Relaxed structures: Fm-3m Ir(100) on Pmmm KAuO2(010)

5 cells of Ir(100) on 2 of KAuO2(010), with [031] along [001]; the film is strained by −0.2% and −4.2% in the plane and +1.7% along its normal. The learned potential PET-MAD placed the film on the substrate, for up to three pairs of terminations. DFT then relaxed up to 6 Å on each side of the interface, with the rest of the substrate held and the rest of the film rigid, and the same atoms of each slab alone.

The interface (Au14Ir35K14O28), relaxed in r2SCAN+rVV10:
91
Lattice="0 5.8059 0 -6.0499 0 0 0 0 51.84" pbc="T T F"
K -6.045 5.803 6.64
Au -3.022 2.902 8.149
O -4.54 1.58 8.159
O -1.503 1.58 8.164
Au -6.046 2.903 8.208
O -4.539 4.225 8.162
O -1.505 4.225 8.166
K -3.022 0.001 9.811
K -6.047 0.001 9.994
O -4.537 1.575 11.694
O -1.513 1.575 11.694
Au -3.024 2.904 11.699
Au 0 2.904 11.694
O -4.538 4.232 11.693
O -1.513 4.232 11.693
K -3.025 0 13.444
K 0 0 13.444
O -4.537 1.568 15.204
O -1.512 1.568 15.204
Au -3.025 2.903 15.204
Au 0 2.903 15.204
O -4.537 4.238 15.204
O -1.512 4.238 15.204
K -3.025 0 16.963
K 0 0 16.963
O -4.537 1.568 18.723
O -1.512 1.568 18.723
Au -3.025 2.903 18.723
Au 0 2.903 18.723
O -4.537 4.238 18.723
O -1.512 4.238 18.723
K -3.025 0 20.483
K 0 0 20.483
O -4.537 1.568 22.243
O -1.512 1.568 22.243
Au -3.025 2.903 22.243
Au 0 2.903 22.243
O -4.537 4.238 22.243
O -1.512 4.238 22.243
K -3.025 0 24.002
K 0 0 24.002
O -4.533 1.581 25.737
O -1.506 1.581 25.735
Au -6.045 2.906 25.741
Au -3.02 2.906 25.736
O -4.533 4.232 25.74
O -1.506 4.232 25.739
K -3.013 0.007 27.425
K -6.037 0.009 27.636
O -4.519 1.609 29.195
O -1.501 1.609 29.191
Au -6.035 2.915 29.23
Au -3.01 2.915 29.18
O -4.518 4.221 29.2
O -1.501 4.221 29.197
K -3.006 0.017 30.714
Ir -4.819 0.682 33.672
Ir -2.4 1.846 33.671
Ir -6.028 3.005 33.658
Ir -3.607 4.164 33.676
Ir -1.187 5.328 33.673
Ir -3.003 0.103 35.537
Ir -0.585 1.266 35.539
Ir -4.216 2.422 35.541
Ir -1.79 3.587 35.541
Ir -5.422 4.745 35.54
Ir -4.819 0.682 37.499
Ir -2.399 1.844 37.499
Ir -6.028 3.005 37.501
Ir -3.607 4.166 37.499
Ir -1.188 5.329 37.499
Ir -3.004 0.102 39.454
Ir -0.584 1.264 39.454
Ir -4.214 2.425 39.454
Ir -1.794 3.586 39.454
Ir -5.424 4.747 39.454
Ir -4.817 0.682 41.414
Ir -2.397 1.843 41.414
Ir -6.027 3.005 41.414
Ir -3.607 4.166 41.414
Ir -1.187 5.327 41.414
Ir -3 0.101 43.365
Ir -0.58 1.262 43.365
Ir -4.21 2.423 43.365
Ir -1.79 3.584 43.365
Ir -5.42 4.745 43.365
Ir -4.811 0.68 45.238
Ir -2.391 1.841 45.238
Ir -6.021 3.002 45.238
Ir -3.601 4.163 45.238
Ir -1.181 5.325 45.238

The strained slab of Fm-3m Ir(100) alone (Ir35), relaxed in r2SCAN+rVV10:
35
Lattice="0 5.8059 0 -6.0499 0 0 0 0 25.6" pbc="T T F"
Ir -4.82 0.689 7.018
Ir -2.4 1.85 7.018
Ir -6.03 3.011 7.018
Ir -3.61 4.173 7.017
Ir -1.19 5.334 7.017
Ir -3.005 0.109 8.887
Ir -0.585 1.27 8.887
Ir -4.215 2.431 8.887
Ir -1.795 3.592 8.887
Ir -5.425 4.753 8.887
Ir -4.82 0.689 10.845
Ir -2.4 1.851 10.845
Ir -6.03 3.012 10.845
Ir -3.61 4.173 10.845
Ir -1.19 5.334 10.845
Ir -3.006 0.109 12.8
Ir -0.587 1.27 12.8
Ir -4.216 2.432 12.8
Ir -1.796 3.593 12.8
Ir -5.426 4.754 12.8
Ir -4.82 0.689 14.759
Ir -2.4 1.85 14.759
Ir -6.03 3.011 14.759
Ir -3.61 4.173 14.759
Ir -1.19 5.334 14.759
Ir -3.003 0.107 16.71
Ir -0.583 1.269 16.71
Ir -4.213 2.43 16.71
Ir -1.793 3.591 16.71
Ir -5.423 4.752 16.71
Ir -4.814 0.687 18.584
Ir -2.394 1.848 18.584
Ir -6.024 3.009 18.584
Ir -3.604 4.17 18.584
Ir -1.184 5.331 18.584
